Relaxed surfaces of Cs2Rb2PdTe2Cl2 (Cmcm)

Miller indices refer to the conventional cell with roughly a = 4.0 Å, b = 38.0 Å, c = 8.1 Å. A slab's termination, or an adsorbate's site, needn't be the most stable one. Unless it was free, the lattice is the bulk crystal's, which may come from another functional.

A (041) slab (8 Cl, 8 Cs, 4 Pd, 8 Rb and 8 Te atoms), relaxed in r2SCAN+rVV10:
36
Lattice="4.0362 0 0 -2.0181 24.8196 0 0 0 26.8414" pbc="T T F"
Rb 0 21.728 8.265
Rb 0 15.218 8.555
Cl 2.018 24.25 8.703
Te 2.018 18.296 8.768
Cs 2.018 2.296 8.863
Cl 0 5.211 9.027
Te 0 11.593 9.096
Cs 2.018 8.143 9.177
Pd 0 19.253 10.222
Pd 2.018 12.773 10.385
Te 2.018 20.488 11.46
Cl 0 2.084 11.68
Cs 0 23.882 11.657
Cs 2.018 5.02 11.829
Te 0 13.788 11.821
Cl 0 7.88 12.059
Rb 2.018 16.918 12.263
Rb 2.018 10.486 12.515
Rb 2.018 2.099 14.327
Rb 0 20.485 14.579
Cl 0 4.704 14.782
Cs 2.018 7.564 15.012
Te 2.018 23.616 15.02
Cl 0 10.5 15.162
Cs 2.018 13.521 15.185
Te 0 16.916 15.381
Pd 0 24.631 16.456
Pd 2.018 18.15 16.619
Te 0 0.991 17.746
Cs 2.018 4.441 17.664
Cl 0 7.374 17.814
Cs 2.018 10.288 17.979
Cl 0 13.154 18.139
Te 0 19.107 18.074
Rb 2.018 22.186 18.286
Rb 2.018 15.675 18.577

A (010) slab (4 Cl, 4 Cs, 2 Pd, 4 Rb and 4 Te atoms), relaxed in r2SCAN+rVV10:
18
Lattice="4.0362 0 0 0 8.1051 0 0 0 34.9887" pbc="T T F"
Cs 0 6.079 8.561
Cl 2.018 4.147 10.21
Cl 2.018 8.01 10.21
Rb 0 2.026 11.665
Cs 0 6.079 12.558
Te 2.018 0.299 14.839
Te 2.018 3.754 14.839
Pd 0 2.026 14.93
Rb 0 6.079 16.929
Rb 2.018 2.026 18.06
Te 0 4.352 20.15
Pd 2.018 6.079 20.058
Te 0 7.806 20.15
Cs 2.018 2.026 22.43
Rb 2.018 6.079 23.324
Cl 0 0.095 24.778
Cl 0 3.958 24.778
Cs 2.018 2.026 26.427

A (021) slab (16 Cl, 16 Cs, 8 Pd, 16 Rb and 16 Te atoms), relaxed in r2SCAN+rVV10 with the first 28 atoms held:
72
Lattice="8.0723 0 0 -2.0181 20.4679 0 0 0 31.265" pbc="T T F"
Rb 0 2.63 13.115
Rb 4.036 2.63 13.115
Te 2.018 6.077 13.518
Te 6.054 6.077 13.518
Pd 2.018 11.74 13.6
Pd 6.054 11.74 13.6
Cl 0 16.961 13.55
Cl 4.036 16.961 13.55
Cs 2.018 19.58 14.632
Cs 6.054 19.58 14.632
Rb 0 8.897 14.826
Rb 4.036 8.897 14.826
Te 0 12.555 15.138
Te 4.036 12.555 15.138
Cl 2.018 1.898 15.633
Cl 6.054 1.898 15.633
Cs 2.018 15.723 16.296
Cs 6.054 15.723 16.296
Cs 0 4.745 16.617
Cs 4.036 4.745 16.617
Cl 0 18.57 17.28
Cl 4.036 18.57 17.28
Te 2.018 7.913 17.774
Te 6.054 7.913 17.774
Rb 2.018 11.57 18.086
Rb 6.054 11.57 18.086
Cs 0 0.888 18.28
Cs 4.036 0.888 18.28
Cl 0 19.7 8.346
Cs 2.026 12.875 9.239
Cs 6.047 12.875 9.238
Cs 0.067 1.785 9.331
Cs 3.969 1.784 9.331
Cl 4.036 15.393 9.948
Cl 0 15.32 10.002
Te 6.054 4.836 10.249
Te 2.018 4.855 10.243
Cs 1.941 18.095 10.716
Cs 6.131 18.095 10.718
Rb 2.019 8.347 10.865
Rb 6.054 8.337 10.856
Cl 6.054 0.293 11.65
Pd 0 5.537 11.847
Pd 4.036 5.537 11.847
Cl 2.018 0.36 11.924
Te -0.001 11.178 11.904
Te 4.037 11.184 11.904
Rb 2.028 14.7 12.579
Rb 6.045 14.7 12.579
Te 0 14.325 19.153
Te 4.036 14.327 19.152
Cl 6.054 3.573 19.31
Pd 0.002 8.749 19.285
Pd 4.034 8.749 19.285
Cl 2.018 3.662 19.656
Rb 2.017 17.871 20.133
Rb 6.057 17.871 20.134
Rb -0.121 5.98 20.809
Rb 4.156 5.98 20.81
Pd 2.018 14.743 20.804
Pd 6.054 14.743 20.804
Cl 0 20.331 20.835
Cl 4.037 20.334 20.839
Te 6.054 9.282 20.938
Te 2.018 9.225 20.958
Cs -0.031 2.159 22.092
Cs 4.068 2.159 22.092
Rb 0.005 12.033 22.077
Rb 4.031 12.034 22.076
Te 0 15.523 22.36
Te 4.036 15.523 22.359
Cl 6.054 4.619 23.038

A (031) slab (16 Cl, 16 Cs, 8 Pd, 16 Rb and 16 Te atoms), relaxed in r2SCAN+rVV10 with the first 34 atoms held:
72
Lattice="4.0362 0 0 0 44.7683 0 0 0 31.2517" pbc="T T F"
Rb 0 8.503 12.539
Rb 0 38.328 12.552
Te 2.018 34.862 12.728
Cs 2.018 15.478 12.854
Cl 2.018 40.827 13.343
Cl 0 18.448 13.351
Pd 2.018 29.264 13.589
Cs 2.018 21.362 13.874
Cs 0 43.59 13.975
Pd 0 35.687 14.26
Cl 2.018 1.735 14.498
Cl 0 24.124 14.506
Cs 0 4.705 14.995
Te 0 30.09 15.121
Rb 2.018 11.68 15.31
Rb 2.018 26.623 15.297
Te 2.018 8.022 15.61
Te 2.018 36.746 15.641
Rb 2.018 33.088 15.942
Rb 2.018 18.145 15.955
Te 0 14.679 16.131
Cs 0 40.063 16.256
Cl 0 20.644 16.746
Cl 2.018 43.033 16.754
Pd 0 9.081 16.991
Cs 0 1.179 17.277
Cs 2.018 23.407 17.378
Pd 2.018 15.504 17.663
Cl 2.018 3.941 17.908
Cl 0 26.32 17.901
Cs 2.018 29.291 18.398
Te 2.018 9.907 18.524
Rb 0 6.44 18.7
Rb 0 36.266 18.713
Cs 0 0.924 8.327
Te 2.018 3.966 8.426
Rb 2.018 7.556 8.617
Te 0 10.435 9.215
Rb 2.018 13.863 9.201
Pd 0 4.716 9.982
Cl 0 16.269 9.975
Cl 2.018 39.107 10.077
Cs 0 41.502 10.515
Cs 2.018 19.075 10.586
Pd 2.018 11.127 10.803
Cl 2.018 44.547 10.852
Cl 0 21.93 11.131
Te 2.018 5.417 11.592
Cs 2.018 24.835 11.681
Rb 0 2.208 11.984
Rb 0 31.909 12.031
Te 0 12.143 12.216
Te 0 28.234 12.167
Te 0 32.626 19.036
Te 0 16.534 19.084
Rb 0 12.859 19.221
Rb 0 42.56 19.267
Cs 2.018 19.933 19.571
Te 2.018 39.352 19.66
Cl 0 22.839 20.121
Cl 2.018 0.222 20.399
Pd 2.018 33.642 20.448
Cs 0 3.266 20.737
Cs 2.018 25.693 20.666
Cl 2.018 5.661 21.174
Cl 0 28.5 21.277
Pd 0 40.052 21.27
Te 0 34.333 22.036
Rb 2.018 30.906 22.051
Rb 2.018 37.213 22.635
Te 2.018 40.802 22.826
Cs 0 43.845 22.925
